Relaxed structures from a DFT study of one Li atom on free-standing monolayer 1H-MoSe2 with two neighbouring empty Se columns

They can include metastable forms and reference structures, such as a clean host or a free molecule. Learned potentials proposed many of the starting structures, and made any amorphous part.

A slab (LiMo27Se50, net moment 1 μB), relaxed in r2SCAN+rVV10:
78
Lattice="14.8664 8.5831 0 -14.8664 8.5831 0 0 0 17" pbc="T T F"
Se 0.869 0.56 6.373
Se 0.8 4.095 6.432
Se -5.747 4.334 6.415
Se -2.411 4.35 6.369
Se 4.17 4.295 6.392
Se 7.497 4.335 6.418
Se 2.512 7.098 6.431
Se -10.921 7.225 6.385
Se -7.49 7.219 6.437
Se -4.114 7.206 6.41
Se -0.783 7.171 6.414
Se 5.858 7.189 6.412
Se 9.225 7.223 6.432
Se 0.879 10.024 6.422
Se 4.177 10.02 6.412
Se -9.118 10.059 6.405
Se -5.748 10.06 6.414
Se -2.413 10.063 6.417
Se 7.521 10.055 6.41
Se 10.952 10.084 6.423
Se -4.036 12.928 6.412
Se 2.51 12.922 6.386
Se 5.798 12.909 6.412
Se -0.702 12.97 6.422
Se -2.273 15.807 6.373
Mo -0.468 16.366 8.032
Mo 0.113 2.319 8.079
Mo 4.183 2.458 8.064
Mo -2.232 2.558 8.065
Mo 2.534 5.143 8.067
Mo -7.426 5.281 8.064
Mo -4.106 5.302 8.065
Mo -0.785 5.261 8.071
Mo 5.828 5.279 8.064
Mo -12.714 7.654 8.067
Mo -2.442 8.144 8.07
Mo 0.867 8.105 8.071
Mo 4.181 8.104 8.067
Mo 7.526 8.149 8.065
Mo -9.2 8.195 8.067
Mo -5.779 8.158 8.067
Mo 10.936 8.175 8.063
Mo -7.416 10.995 8.065
Mo -4.076 11.017 8.068
Mo -0.75 11.008 8.075
Mo 2.529 10.984 8.07
Mo 5.833 10.989 8.065
Mo 9.183 11.01 8.064
Mo -5.691 13.873 8.064
Mo -2.375 13.907 8.064
Mo 4.132 13.877 8.068
Mo 0.98 13.954 8.066
Se 0.804 4.106 9.716
Se -5.747 4.334 9.713
Se 4.174 4.294 9.737
Se 7.497 4.336 9.709
Se 2.517 7.096 9.705
Se -7.489 7.216 9.695
Se -4.117 7.203 9.724
Se -0.785 7.171 9.727
Se 5.86 7.187 9.717
Se 9.224 7.222 9.696
Se 0.884 10.018 9.723
Se 4.182 10.018 9.722
Se -9.118 10.06 9.726
Se -5.751 10.061 9.719
Se -2.422 10.059 9.724
Se 7.522 10.054 9.719
Se 10.951 10.085 9.705
Se -4.041 12.93 9.717
Se 5.803 12.908 9.717
Se -0.709 12.975 9.728
Se -2.257 15.816 9.74
Se 0.861 0.534 9.781
Se -2.415 4.347 9.764
Se -10.916 7.214 9.753
Se 2.52 12.926 9.753
Li 0.413 15.301 10.631

A slab (LiMo27Se50, net moment 1 μB), relaxed in r2SCAN+rVV10:
78
Lattice="14.8664 8.5831 0 -14.8664 8.5831 0 0 0 17" pbc="T T F"
Se 4.164 4.339 6.44
Se -9.081 10.034 6.444
Se 0.808 0.54 6.478
Se 0.806 4.085 6.535
Se -5.759 4.324 6.512
Se -2.413 4.349 6.459
Se 7.491 4.327 6.519
Se 2.514 7.103 6.528
Se -10.951 7.243 6.487
Se -7.495 7.206 6.531
Se -4.117 7.189 6.499
Se -0.781 7.153 6.506
Se 5.861 7.198 6.508
Se 9.235 7.211 6.536
Se -5.741 10.047 6.499
Se -2.42 10.033 6.504
Se 0.879 10.005 6.508
Se 4.169 10.027 6.502
Se 7.516 10.06 6.512
Se 10.945 10.067 6.538
Se -4.023 12.917 6.52
Se -0.715 12.925 6.494
Se 2.46 12.932 6.493
Se 5.762 12.918 6.513
Se -2.214 15.797 6.514
Mo 4.328 2.531 8.149
Mo 0.097 2.319 8.181
Mo -2.268 2.579 8.175
Mo 2.537 5.153 8.163
Mo -7.441 5.273 8.157
Mo -4.116 5.293 8.16
Mo -0.791 5.25 8.172
Mo 5.813 5.29 8.156
Mo -12.734 7.71 8.173
Mo -5.774 8.147 8.154
Mo -2.442 8.122 8.16
Mo 0.863 8.1 8.162
Mo 4.181 8.118 8.161
Mo 10.945 8.148 8.174
Mo -9.21 8.195 8.152
Mo 7.531 8.151 8.164
Mo -7.413 10.963 8.152
Mo -4.07 10.992 8.16
Mo -0.758 10.979 8.164
Mo 2.514 10.981 8.162
Mo 5.815 10.992 8.161
Mo 9.171 11.011 8.17
Mo -5.686 13.863 8.163
Mo -2.33 13.864 8.178
Mo 0.865 13.918 8.17
Mo 4.076 13.89 8.16
Mo -0.39 16.286 8.194
Se 0.812 4.104 9.807
Se -5.768 4.339 9.811
Se 2.516 7.104 9.796
Se -10.927 7.24 9.835
Se -7.496 7.21 9.776
Se -4.124 7.194 9.816
Se -0.782 7.163 9.823
Se 5.858 7.192 9.812
Se 9.22 7.202 9.8
Se -5.749 10.043 9.81
Se -2.424 10.031 9.819
Se 0.881 10.004 9.817
Se 4.169 10.026 9.819
Se 7.503 10.058 9.816
Se 10.921 10.069 9.823
Se -7.381 12.903 9.794
Se -4.038 12.902 9.813
Se -0.707 12.91 9.845
Se 2.469 12.931 9.834
Se 5.765 12.919 9.803
Se 0.881 0.558 9.906
Se 4.167 4.33 9.87
Se -2.427 4.368 9.873
Se -9.084 10.035 9.857
Se -2.243 15.768 9.871
Li -1.496 1.07 10.56

A slab (LiMo27Se50, net moment 1 μB), relaxed in r2SCAN+rVV10:
78
Lattice="14.8664 8.5831 0 -14.8664 8.5831 0 0 0 17" pbc="T T F"
Se 0.852 0.498 6.495
Se 0.766 4.093 6.531
Se 4.089 4.141 6.531
Se -5.754 4.307 6.519
Se -2.42 4.338 6.466
Se 7.473 4.337 6.52
Se 2.508 7.076 6.54
Se -7.401 7.181 6.506
Se -4.092 7.181 6.507
Se -0.774 7.161 6.514
Se 5.824 7.151 6.527
Se 9.218 7.223 6.547
Se -10.825 7.364 6.518
Se -9.032 10.021 6.464
Se -2.432 10.033 6.507
Se 0.889 10.039 6.524
Se 4.154 10.045 6.517
Se -5.731 10.051 6.507
Se 7.495 10.056 6.53
Se 10.951 10.058 6.545
Se -4.077 12.919 6.521
Se -0.811 12.906 6.477
Se 5.753 12.954 6.529
Se 2.421 13.05 6.533
Se -2.202 15.786 6.544
Mo 0.135 2.295 8.196
Mo -2.255 2.568 8.178
Mo 2.462 5.111 8.174
Mo -0.808 5.248 8.179
Mo 5.788 5.218 8.17
Mo -7.418 5.282 8.167
Mo -4.113 5.282 8.167
Mo 9.144 5.291 8.175
Mo -5.742 8.14 8.165
Mo -2.431 8.125 8.169
Mo 0.871 8.106 8.171
Mo 4.159 8.107 8.17
Mo 7.5 8.138 8.175
Mo -9.043 8.161 8.166
Mo 10.935 8.157 8.185
Mo -12.073 8.816 8.176
Mo -10.676 10.722 8.168
Mo -7.368 11.012 8.168
Mo -4.077 10.993 8.172
Mo -0.791 10.973 8.173
Mo 2.516 11.034 8.17
Mo 5.799 11.016 8.17
Mo 9.171 11 8.179
Mo -2.409 13.848 8.187
Mo 0.64 13.955 8.181
Mo 4.091 13.971 8.168
Mo -0.318 16.119 8.199
Se 0.774 4.117 9.831
Se 4.093 4.137 9.81
Se -5.761 4.322 9.822
Se 7.468 4.332 9.822
Se 2.51 7.08 9.802
Se 5.82 7.148 9.816
Se -7.401 7.183 9.823
Se -4.096 7.184 9.826
Se -0.775 7.17 9.831
Se 9.205 7.216 9.811
Se -10.811 7.353 9.816
Se -5.735 10.045 9.827
Se -2.433 10.028 9.834
Se 0.891 10.037 9.817
Se 4.154 10.046 9.823
Se 7.483 10.056 9.819
Se 10.935 10.063 9.832
Se -4.089 12.904 9.834
Se 2.43 13.047 9.813
Se 5.754 12.955 9.806
Se -2.434 4.354 9.877
Se -13.949 9.089 9.921
Se -9.03 10.017 9.869
Se -0.803 12.888 9.881
Se -2.225 15.758 9.864
Li -1.451 1.043 10.536

A slab (LiMo27Se50, net moment 1 μB), relaxed in r2SCAN+rVV10:
78
Lattice="14.8664 8.5831 0 -14.8664 8.5831 0 0 0 17" pbc="T T F"
Se 4.18 4.366 6.535
Se -9.053 10.026 6.523
Se 0.791 0.553 6.595
Se -5.751 4.326 6.618
Se -2.406 4.344 6.583
Se 7.505 4.339 6.612
Se 2.517 7.108 6.639
Se -7.491 7.203 6.636
Se -4.11 7.188 6.606
Se -0.778 7.152 6.618
Se 5.869 7.209 6.612
Se 9.237 7.221 6.631
Se -10.968 7.255 6.609
Se -5.727 10.047 6.596
Se -2.411 10.037 6.608
Se 0.884 10.009 6.617
Se 4.175 10.031 6.611
Se 7.522 10.065 6.616
Se 10.966 10.072 6.639
Se -4.019 12.921 6.613
Se -0.705 12.931 6.591
Se 2.468 12.937 6.604
Se 5.765 12.924 6.623
Se -2.219 15.798 6.602
Se 0.815 4.082 6.67
Mo 4.333 2.53 8.2
Mo -7.401 10.972 8.236
Mo 0.094 2.31 8.32
Mo -2.233 2.565 8.289
Mo 2.545 5.165 8.274
Mo -7.435 5.274 8.264
Mo -4.113 5.295 8.271
Mo -0.786 5.258 8.289
Mo 5.829 5.293 8.25
Mo -12.763 7.722 8.299
Mo -2.439 8.128 8.268
Mo 0.865 8.103 8.274
Mo 4.187 8.121 8.269
Mo -9.206 8.199 8.252
Mo -5.77 8.151 8.257
Mo 7.537 8.156 8.267
Mo 10.948 8.153 8.272
Mo -4.066 10.999 8.258
Mo -0.753 10.989 8.269
Mo 2.52 10.984 8.271
Mo 5.823 10.996 8.269
Mo 9.187 11.008 8.271
Mo -5.678 13.872 8.258
Mo -2.327 13.868 8.269
Mo 0.864 13.924 8.274
Mo 4.08 13.899 8.273
Mo -0.418 16.29 8.294
Se -5.758 4.33 9.919
Se 2.521 7.116 9.908
Se -10.931 7.249 9.947
Se -7.491 7.213 9.879
Se -4.122 7.198 9.924
Se -0.787 7.175 9.934
Se 5.87 7.194 9.915
Se 9.229 7.21 9.9
Se -9.09 10.048 9.931
Se -2.422 10.043 9.921
Se 0.882 10.012 9.925
Se 4.178 10.03 9.928
Se -5.747 10.053 9.907
Se 7.52 10.061 9.921
Se 10.952 10.066 9.917
Se -7.363 12.907 9.886
Se -4.029 12.914 9.909
Se -0.711 12.927 9.949
Se 2.469 12.936 9.94
Se 5.772 12.923 9.913
Se 0.803 4.138 9.956
Se 4.183 4.327 9.963
Se -2.429 4.354 9.981
Se -2.251 15.782 9.953
Se 0.751 0.5 10.067
Li 2.542 2.284 10.477

A slab (LiMo27Se50, net moment 1 μB), relaxed in r2SCAN+rVV10:
78
Lattice="14.8664 8.5831 0 -14.8664 8.5831 0 0 0 17" pbc="T T F"
Se 0.702 4.192 6.445
Se -2.463 4.302 6.442
Se -10.884 7.096 6.45
Se 2.514 12.872 6.433
Se 4.036 4.169 6.489
Se -5.772 4.305 6.465
Se 7.445 4.298 6.484
Se 2.462 7.084 6.482
Se 5.811 7.109 6.478
Se -7.496 7.18 6.483
Se -4.149 7.196 6.471
Se -0.847 7.186 6.467
Se 9.228 7.208 6.489
Se 12.777 7.396 6.518
Se -9.233 9.997 6.49
Se 0.835 10.018 6.472
Se 4.156 9.969 6.467
Se 7.499 9.996 6.463
Se -5.796 10.065 6.481
Se -2.453 10.087 6.472
Se 10.921 10.077 6.47
Se 5.808 12.84 6.464
Se -4.01 12.983 6.493
Se -0.68 13.016 6.468
Se 1.841 1.067 6.644
Mo -2.247 2.48 8.112
Mo 2.404 5.145 8.127
Mo -7.437 5.245 8.121
Mo 5.75 5.191 8.126
Mo -4.134 5.271 8.12
Mo -0.862 5.276 8.131
Mo 9.153 5.29 8.122
Mo -9.205 8.095 8.128
Mo -5.812 8.142 8.124
Mo 0.819 8.1 8.124
Mo 4.141 8.059 8.121
Mo 7.503 8.096 8.121
Mo -2.487 8.163 8.125
Mo 10.945 8.199 8.117
Mo 14.534 8.455 8.098
Mo -10.961 10.835 8.094
Mo 2.501 10.945 8.118
Mo 5.824 10.93 8.12
Mo -7.491 10.969 8.127
Mo -4.099 11.042 8.125
Mo -0.776 11.035 8.125
Mo 9.154 10.98 8.115
Mo 4.148 13.777 8.13
Mo -2.292 13.988 8.113
Mo 1.048 13.963 8.108
Mo 0.326 2.45 8.181
Mo -12.595 7.619 8.178
Se 4.036 4.156 9.74
Se 12.798 7.413 9.718
Se -9.244 10.002 9.741
Se -4.008 12.988 9.749
Se -5.771 4.301 9.772
Se -2.465 4.293 9.799
Se 7.448 4.302 9.764
Se -10.844 7.077 9.846
Se 2.468 7.088 9.766
Se 5.811 7.112 9.765
Se -7.49 7.177 9.766
Se -4.15 7.19 9.775
Se -0.849 7.193 9.784
Se 9.228 7.209 9.752
Se 0.84 10.015 9.773
Se 4.155 9.971 9.773
Se 7.502 9.996 9.774
Se -5.795 10.064 9.768
Se -2.456 10.087 9.778
Se 10.923 10.083 9.751
Se 5.816 12.832 9.782
Se 2.51 12.87 9.801
Se -0.676 13.031 9.766
Se 0.708 4.234 9.853
Se -13.526 9.342 9.886
Li 0.443 15.519 10.567
